Relaxed structures from a DFT study of interstitial C near the interface of SiO2 on the polar faces of 4H-SiC

They can include metastable forms and reference structures, such as a clean host or a free molecule. Learned potentials proposed many of the starting structures, and made any amorphous part.

A periodic cell (C183H16O126Si240), relaxed in HSE06:
565
Lattice="10.6704 11.089 0 -11.524 11.089 0 -0.8096 0.6209 25.9901" pbc="T T T"
C 3.655 15.685 0.471
C 4.007 4.616 0.571
C 3.186 7.628 0.625
C -2.435 17.288 0.627
C 2.737 18.698 0.631
C -4.942 6.865 0.705
C -2.823 9.048 0.707
C 8.294 9.108 0.725
C -3.563 12.142 0.738
C 7.573 12.182 0.741
C -6.59 12.728 0.668
C 4.539 12.71 0.687
C 0.474 16.418 0.671
C 1.893 2.399 0.806
C -4.049 3.912 0.806
C 0.963 5.335 0.765
C -1.913 6.118 0.845
C 6.14 6.855 0.751
C 0.192 8.31 0.818
C -5.794 9.819 0.786
C 5.335 9.822 0.797
C -8.765 10.562 0.792
C 2.34 10.575 0.764
C -0.665 11.223 0.765
C 10.459 11.284 0.834
C 1.465 13.483 0.751
C -1.526 14.166 0.764
C -4.518 14.991 0.763
C -0.227 19.438 0.812
C -1.08 3.124 0.863
Si 2.306 16.921 1.122
Si 2.74 5.87 1.212
Si 3.215 13.974 1.232
Si -6.226 8.084 1.329
Si 4.879 8.095 1.347
Si 1.909 8.831 1.339
Si -4.064 10.337 1.276
Si 7.053 10.373 1.284
Si -7.901 13.982 1.288
Si -2.802 15.489 1.292
Si -5.816 16.207 1.325
Si 5.308 16.223 1.299
Si -0.714 17.722 1.346
Si 0.619 3.613 1.43
Si -2.359 4.37 1.433
Si -3.253 7.348 1.369
Si -1.112 9.52 1.38
Si -7.054 11.048 1.382
Si 4.055 11.041 1.387
Si -10.034 11.775 1.434
Si 1.042 11.763 1.379
Si -4.927 13.275 1.357
Si 6.193 13.287 1.376
Si 0.165 14.686 1.352
Si -3.689 18.472 1.362
Si 1.482 19.913 1.365
Si -1.514 20.653 1.406
Si -1.448 1.425 1.54
Si -0.226 6.617 1.475
Si -1.893 12.478 1.491
C 2.311 16.929 3.091
C 2.749 5.862 3.153
C -3.229 7.341 3.248
C -6.223 8.081 3.215
C 4.877 8.089 3.23
C 1.91 8.82 3.233
C -4.065 10.326 3.194
C 7.04 10.344 3.203
C -4.929 13.257 3.24
C -7.9 13.993 3.201
C 3.197 13.992 3.159
C 0.187 14.717 3.235
C -2.794 15.49 3.195
C -5.804 16.209 3.213
C 5.296 16.213 3.199
C -0.683 17.687 3.225
C -3.66 18.449 3.236
C 1.483 19.904 3.244
C 0.628 3.631 3.3
C -2.363 4.39 3.296
C -0.22 6.596 3.32
C -1.098 9.54 3.261
C -7.057 11.046 3.258
C 4.042 11.044 3.259
C -10.038 11.774 3.301
C 1.046 11.771 3.257
C -1.922 12.498 3.323
C 6.178 13.26 3.256
C -1.517 20.645 3.278
C -1.49 1.42 3.367
Si 4.447 6.359 3.839
Si -4.512 8.588 3.841
Si 6.586 8.603 3.844
Si 4.882 14.489 3.846
Si 1.91 15.221 3.803
Si -1.089 15.959 3.849
Si -4.088 16.71 3.838
Si 4.008 17.439 3.811
Si 1.051 18.164 3.814
Si 0.22 1.915 3.949
Si 2.348 4.142 3.85
Si -0.65 4.867 3.918
Si -3.668 5.618 3.869
Si 1.499 7.093 3.87
Si -1.521 7.826 3.9
Si -7.488 9.315 3.873
Si 3.607 9.32 3.877
Si 0.62 10.041 3.878
Si -2.373 10.77 3.895
Si 8.729 10.78 3.915
Si -5.348 11.533 3.867
Si 5.748 11.538 3.875
Si -8.327 12.277 3.889
Si 2.761 12.278 3.857
Si -0.216 13.003 3.905
Si -3.222 13.756 3.859
Si 7.875 13.75 3.915
Si -6.211 14.487 3.861
Si -1.948 18.92 3.878
Si 0.201 21.13 3.898
C 4.454 6.358 5.737
C -4.512 8.58 5.738
C 6.588 8.585 5.74
C -3.225 13.744 5.747
C 4.884 14.482 5.744
C 1.914 15.223 5.716
C -1.085 15.954 5.738
C -4.081 16.701 5.732
C 4.019 17.443 5.718
C 1.057 18.167 5.719
C 0.205 1.911 5.816
C 2.348 4.139 5.754
C -0.654 4.865 5.79
C -3.661 5.612 5.756
C 1.495 7.089 5.761
C -1.516 7.823 5.778
C -7.49 9.314 5.763
C 3.606 9.316 5.768
C -10.473 10.042 5.785
C 0.621 10.042 5.772
C -2.375 10.77 5.774
C 8.724 10.771 5.791
C -5.352 11.52 5.757
C 5.743 11.521 5.763
C -8.334 12.272 5.782
C 2.757 12.272 5.758
C -0.226 13 5.78
C 7.87 13.739 5.788
C -6.209 14.482 5.755
C -1.94 18.912 5.761
Si 0.643 3.643 6.396
Si -2.372 4.378 6.384
Si 2.765 5.859 6.394
Si -0.216 6.595 6.38
Si -3.237 7.343 6.367
Si -6.215 8.075 6.369
Si 4.885 8.081 6.376
Si 1.907 8.813 6.395
Si -1.088 9.547 6.398
Si -4.082 10.29 6.396
Si 7.015 10.293 6.403
Si -7.056 11.035 6.398
Si 4.036 11.039 6.393
Si -10.038 11.768 6.417
Si 1.054 11.77 6.396
Si -1.946 12.502 6.371
Si 9.153 12.499 6.397
Si -4.932 13.24 6.373
Si 6.157 13.241 6.384
Si -7.906 13.993 6.401
Si 3.183 13.993 6.38
Si 0.209 14.732 6.361
Si -2.795 15.467 6.356
Si -5.791 16.214 6.36
Si 5.296 16.213 6.359
Si 2.328 16.941 6.366
Si -0.647 17.678 6.353
Si -3.66 18.432 6.354
Si 1.48 19.891 6.382
Si -1.513 20.633 6.4
C -5.374 5.122 8.24
C -3.236 7.344 8.24
C -1.948 12.491 8.245
C 0.216 14.728 8.241
C -2.792 15.457 8.236
C -5.796 16.212 8.241
C -0.64 17.68 8.231
C -3.662 18.432 8.23
C 0.647 3.639 8.269
C -2.367 4.369 8.258
C 2.761 5.853 8.287
C -0.211 6.594 8.253
C -6.211 8.071 8.262
C 4.887 8.075 8.268
C -9.19 8.802 8.272
C 1.907 8.809 8.283
C -1.086 9.547 8.281
C -4.082 10.289 8.286
C 7.014 10.291 8.29
C -7.059 11.028 8.291
C 4.034 11.032 8.287
C -10.043 11.768 8.301
C 1.051 11.77 8.285
C 9.15 12.49 8.265
C -4.939 13.225 8.255
C 6.153 13.226 8.263
C -7.908 13.984 8.294
C 3.185 13.984 8.278
C 2.33 16.94 8.266
C -1.512 20.633 8.282
Si -1.934 6.126 8.829
Si -1.484 14.204 8.837
Si -4.53 14.956 8.83
Si 6.563 14.957 8.836
Si -2.361 17.213 8.814
Si -1.056 3.115 8.855
Si 1.054 5.357 8.918
Si -4.934 6.839 8.887
Si -7.909 7.572 8.909
Si 3.19 7.576 8.92
Si 0.198 8.312 8.903
Si -2.8 9.056 8.903
Si -5.786 9.79 8.922
Si 5.308 9.794 8.923
Si -8.764 10.528 8.915
Si 2.331 10.534 8.914
Si -11.761 11.274 8.911
Si -0.665 11.278 8.902
Si -3.648 12.016 8.912
Si 7.447 12.017 8.919
Si -6.637 12.748 8.941
Si 4.454 12.751 8.938
Si -9.612 13.499 8.932
Si 1.481 13.501 8.914
Si -7.487 15.707 8.921
Si 3.604 15.706 8.909
Si 0.624 16.444 8.898
Si -5.358 17.93 8.886
Si -0.228 19.396 8.894
Si -3.227 20.143 8.9
C -1.044 3.097 10.713
C -1.934 6.126 10.674
C -1.472 14.186 10.697
C -4.541 14.941 10.68
C 6.556 14.942 10.684
C -2.361 17.213 10.661
C 1.052 5.347 10.823
C -4.932 6.834 10.781
C -7.904 7.571 10.813
C 3.194 7.572 10.822
C 0.194 8.301 10.791
C -2.802 9.05 10.795
C -5.787 9.787 10.824
C 5.309 9.788 10.825
C -8.769 10.527 10.801
C 2.327 10.53 10.8
C -11.766 11.278 10.8
C -0.669 11.28 10.792
C -3.645 12.016 10.822
C 7.451 12.016 10.825
C -9.615 13.503 10.834
C 1.48 13.504 10.819
C -7.484 15.703 10.825
C 3.61 15.703 10.814
C 0.625 16.435 10.806
C -5.357 17.924 10.781
C -0.232 19.387 10.783
C -3.228 20.138 10.792
C -6.643 12.743 10.868
C 4.452 12.744 10.864
Si -2.366 4.359 11.092
Si -2.791 15.447 11.083
Si -5.327 5.097 11.383
Si -0.258 6.566 11.397
Si -3.216 7.303 11.385
Si -9.2 8.801 11.414
Si 1.897 8.804 11.417
Si -1.085 9.548 11.392
Si -4.077 10.284 11.439
Si 7.021 10.282 11.436
Si -10.052 11.768 11.408
Si 1.044 11.77 11.4
Si -1.937 12.519 11.45
Si -4.918 13.257 11.449
Si 6.178 13.257 11.448
Si 0.175 14.714 11.445
Si -5.751 16.186 11.386
Si 2.336 16.936 11.444
Si -0.684 17.653 11.386
Si -3.64 18.391 11.38
Si -1.51 20.634 11.391
Si -1.511 1.429 11.456
Si 0.603 3.625 11.46
Si 2.765 5.847 11.457
Si -6.197 8.063 11.46
Si 4.902 8.063 11.463
Si -7.075 11.001 11.478
Si 4.021 11.002 11.477
Si -7.922 13.994 11.502
Si 3.172 13.995 11.492
C -2.36 4.338 12.814
C -2.785 15.425 12.806
C -5.281 5.08 13.261
C -0.286 6.531 13.295
C -3.198 7.268 13.277
C -9.219 8.795 13.288
C 1.879 8.796 13.29
C -1.082 9.558 13.26
C -4.079 10.28 13.328
C 7.022 10.276 13.321
C -10.05 11.767 13.263
C 1.049 11.768 13.255
C -5.706 16.17 13.266
C 2.356 16.948 13.346
C -0.711 17.619 13.285
C -3.621 18.355 13.272
C -1.507 20.645 13.259
C -1.517 1.45 13.431
C 0.561 3.625 13.411
C 2.783 5.857 13.361
C -6.179 8.053 13.399
C 4.92 8.052 13.402
C -7.081 10.978 13.399
C 4.019 10.978 13.4
C -1.942 12.539 13.428
C -4.904 13.265 13.382
C 6.193 13.264 13.377
C 0.135 14.714 13.396
C -7.943 14.011 13.461
C 3.153 14.011 13.451
Si -0.906 4.792 13.843
Si -3.462 5.436 13.787
Si -1.503 7.813 13.839
Si -1.33 15.881 13.833
Si -3.885 16.524 13.783
Si -1.927 18.9 13.835
Si -2.744 2.88 13.871
Si -6.544 6.296 13.913
Si 4.554 6.295 13.922
Si 1.419 7.072 13.893
Si -10.479 10.044 13.879
Si 0.618 10.046 13.874
Si -2.37 10.771 13.933
Si 8.729 10.77 13.927
Si -3.168 13.97 13.868
Si 0.993 18.159 13.886
Si 0.221 1.871 13.994
Si 2.242 4.194 14.044
Si -4.435 8.524 13.955
Si 6.666 8.521 13.951
Si -7.542 9.211 14.031
Si 3.556 9.21 14.032
Si -5.36 11.516 13.966
Si 5.744 11.513 13.957
Si -8.366 12.235 13.959
Si 2.734 12.236 13.952
Si -0.202 12.962 13.984
Si -6.177 14.503 13.958
Si 4.92 14.501 13.95
Si 1.816 15.285 14.026
C -2.382 4.405 15.13
C -2.802 15.497 15.122
H 1.259 7.145 15.34
H 0.835 18.227 15.333
O -6.309 6.154 15.541
O -1.559 7.934 15.469
O -10.426 10.209 15.523
O 0.672 10.212 15.516
O -1.981 19.024 15.465
O 4.784 6.152 15.551
O -4.11 8.55 15.585
O 6.995 8.547 15.579
O -7.764 8.923 15.649
O 3.332 8.915 15.649
O -2.365 10.495 15.563
O 8.734 10.5 15.557
O -5.485 11.516 15.582
O 5.65 11.509 15.572
O -8.577 12.116 15.587
O 2.526 12.118 15.582
O 0.002 12.743 15.644
O -6.018 14.713 15.588
O 5.084 14.709 15.58
O 1.553 15.575 15.639
O 0.419 1.649 15.654
O 1.978 4.471 15.661
Si -2.615 8.983 16.126
Si -3.036 20.077 16.118
H -2.401 4.442 16.216
Si -9.999 11.628 16.214
Si 1.103 11.628 16.207
H -2.818 15.538 16.207
Si -6.355 15.992 16.52
Si 4.748 15.992 16.505
H -0.722 1.744 17.128
Si 2.381 5.11 17.104
O 2.424 6.725 17.09
Si -8.02 8.233 17.111
Si 3.071 8.215 17.105
Si -5.339 11.826 17.146
Si 5.801 11.773 17.141
H -1.143 12.814 17.059
Si 1.963 16.213 17.078
O 2.011 17.828 17.087
O -4.104 12.846 17.314
O 7.021 12.797 17.355
O -7.661 15.641 17.403
O 3.439 15.641 17.381
O -4.852 5.26 17.654
O -2.36 8.891 17.693
O -6.669 12.547 17.742
O 4.462 12.456 17.749
O -5.27 16.352 17.655
O -2.777 20.005 17.686
O 4.521 8.142 17.803
O -6.575 8.177 17.817
O 6.082 10.334 17.833
O -9.875 11.485 17.814
O 1.224 11.473 17.804
O -5.066 10.399 17.876
O -1.533 12.578 17.91
O -1.088 1.516 17.991
O 2.071 9.073 18.044
O -9.018 9.09 18.052
O 1.488 4.564 18.339
O 1.075 15.646 18.303
Si -2.93 13.208 18.359
Si 8.158 13.18 18.433
O -2.807 14.827 18.474
O -2.453 3.716 18.551
Si 5.579 9.02 18.634
O -2.198 6.424 18.749
Si -5.538 9.064 18.667
O -2.583 17.519 18.661
Si -9.619 10.309 18.929
Si 1.47 10.295 18.915
Si -3.128 19.026 18.917
Si -2.724 7.948 18.951
O -4.739 19.117 19.047
O -4.331 8.072 19.074
Si 4.11 13.236 19.125
Si -7.006 13.3 19.142
Si -5.285 4.995 19.235
O 2.542 13.605 19.184
O -8.57 13.676 19.294
Si -5.648 16.11 19.252
O 5.016 14.522 19.379
O -6.079 14.568 19.415
Si -2.484 5.017 19.517
Si -2.821 16.118 19.45
O 0.053 10.008 19.621
Si 1.462 14.719 19.59
O -0.36 21.083 19.633
Si 1.831 3.676 19.669
H -6.676 17.023 19.743
H 4.321 16.969 19.695
O -3.357 12.52 19.759
O 7.739 12.454 19.823
O 4.876 9.537 19.977
O -6.241 9.553 20.024
O -3.963 5.196 20.144
O 2.502 10.608 20.146
O 0.1 14.03 20.126
O -4.288 16.269 20.116
O 0.463 2.973 20.185
O -8.594 10.65 20.158
O -2.435 19.591 20.245
O -2.029 8.552 20.264
O -6.578 12.249 20.28
O 4.5 12.219 20.31
O -1.71 15.897 20.595
O -1.429 4.753 20.7
Si 4.044 10.72 20.669
Si -7.052 10.77 20.686
Si -0.999 9.671 20.797
O 2.072 15.604 20.828
Si -1.396 20.687 20.805
O 2.362 4.603 20.916
Si -0.919 14.638 21.239
Si -0.594 3.507 21.309
O -1.862 10.946 21.291
O 9.255 10.854 21.333
Si 8.232 12.113 21.322
Si -2.851 12.23 21.257
O 0.992 6.654 21.735
O -1.971 13.519 21.704
O 0.814 17.687 21.736
O -1.582 2.329 21.792
O -0.188 9.036 22.048
O -0.559 19.993 22.011
Si 1.321 16.198 22.138
Si 1.538 5.193 22.188
O 4.47 10.589 22.227
O -6.598 10.724 22.244
O 6.906 11.835 22.241
O -4.171 12.026 22.191
O 0.033 15.225 22.429
O 0.311 4.16 22.493
Si -0.13 18.599 22.686
Si 0.243 7.662 22.754
O -1.451 17.706 22.999
Si 5.687 11.187 23.122
Si -5.465 11.561 23.069
O -1.097 6.885 23.267
O 2.218 16.32 23.48
O 2.299 5.448 23.588
O -6.243 12.73 23.85
O 1.27 7.94 23.979
O 6.322 9.956 24.023
O 0.758 18.847 24.027
O 4.955 12.227 24.143
O -2.789 15.539 24.094
O -2.325 4.594 24.182
O -7.669 14.713 24.215
O -5.971 5.968 24.31
O -7.167 8.143 24.277
O 4.088 8.199 24.326
O -4.432 8.265 24.294
O -8.817 10.015 24.33
O -4.918 10.673 24.292
O 0.047 11.293 24.348
O -1.762 13.131 24.318
O 4.001 14.658 24.258
O -6.729 16.944 24.337
Si -2.05 16.995 24.312
O 2.451 10.12 24.364
O -2.364 10.387 24.358
O 8.615 10.937 24.357
O -11.095 11.323 24.387
O -8.828 12.536 24.365
O 2.319 12.657 24.369
O -1.117 2.336 24.462
Si -1.507 5.977 24.525
O -4.638 18.099 24.483
Si 3.384 16.114 24.586
O -2.909 19.476 24.64
Si 3.437 5.076 24.67
Si -5.774 7.499 24.827
Si -8.672 8.48 24.768
Si 2.549 8.559 24.759
Si -3.775 9.688 24.841
Si 3.808 13.164 24.806
Si -7.447 13.255 24.769
Si 5.316 7.256 24.909
Si 7.697 9.733 24.877
Si -9.594 11.263 24.942
Si 1.557 11.332 24.909
Si -1.437 11.644 24.893
Si -0.944 0.817 24.979
Si -2.741 14.208 25.044
C -3.345 18.191 25.034
Si -2.264 3.263 25.127
O -0.11 5.72 25.345
O -0.713 16.877 25.27
O -2.521 6.882 25.412
O -4.073 13.221 25.352
O 7.113 13.286 25.361
H 0.591 14.098 25.645
H 1.007 3.023 25.702
H -4.806 4.515 25.703
H -0.645 8.866 25.715
H 4.497 10.437 25.696
H -6.638 10.453 25.683
H -5.354 15.592 25.658
H -1.046 20.062 25.709
